Relaxed crystal structures

Sc2Ni2SnTe (P-4m2), relaxed in PBE:
{"group": "P-4m2", "cell": {"a": 4.34, "c": 6.124}, "sites": [["Sc", "1a", 0, 0, 0], ["Sc", "1c", 0.5, 0.5, 0.5], ["Sn", "1b", 0.5, 0.5, 0], ["Te", "1d", 0, 0, 0.5], ["Ni", "2g", 0, 0.5, 0.2568]]}

Sc2Ni2GeTe (P-4m2), relaxed in PBE:
{"group": "P-4m2", "cell": {"a": 4.248, "c": 5.984}, "sites": [["Sc", "1a", 0, 0, 0], ["Sc", "1c", 0.5, 0.5, 0.5], ["Ge", "1b", 0.5, 0.5, 0], ["Te", "1d", 0, 0, 0.5], ["Ni", "2g", 0, 0.5, 0.2456]]}

Sc2Ni2SnTe (R3m), relaxed in PBE:
{"group": "R3m", "cell": {"a": 4.342, "c": 21.28}, "sites": [["Sn", "3a", 0, 0, 0], ["Te", "3a", 0, 0, 0.5022], ["Ni", "3a", 0, 0, 0.1262], ["Ni", "3a", 0, 0, 0.6257], ["Sc", "3a", 0, 0, 0.2547], ["Sc", "3a", 0, 0, 0.746]]}

Mg2VNi3Sb3 (Imm2), relaxed in PBE:
{"group": "Imm2", "cell": {"a": 4.234, "b": 12.724, "c": 5.994}, "sites": [["V", "2a", 0, 0, 0], ["Mg", "4d", 0, 0.3337, -0.0071], ["Sb", "2a", 0, 0, 0.5055], ["Sb", "4d", 0, 0.3311, 0.4901], ["Ni", "2b", 0, 0.5, 0.2703], ["Ni", "4d", 0, 0.1558, 0.2313]]}

NbNi3Zn2Sb3 (Imm2), relaxed in PBE:
{"group": "Imm2", "cell": {"a": 4.197, "b": 12.805, "c": 5.979}, "sites": [["Nb", "2a", 0, 0, 0], ["Zn", "4d", 0, 0.3334, -0.0044], ["Sb", "2a", 0, 0, 0.4997], ["Sb", "4d", 0, 0.3294, 0.4919], ["Ni", "2b", 0, 0.5, 0.2595], ["Ni", "4d", 0, 0.1627, 0.2428]]}

Sc2Ni2SnTe (P-4m2), relaxed in PBE:
{"group": "P-4m2", "cell": {"a": 4.351, "c": 12.251}, "sites": [["Ni", "1a", 0, 0, 0], ["Ni", "1d", 0, 0, 0.5], ["Ni", "2f", 0.5, 0.5, 0.2577], ["Sn", "2g", 0, 0.5, 0.1259], ["Te", "2g", 0, 0.5, 0.6237], ["Sc", "2g", 0, 0.5, 0.8783], ["Sc", "2g", 0, 0.5, 0.3713]]}
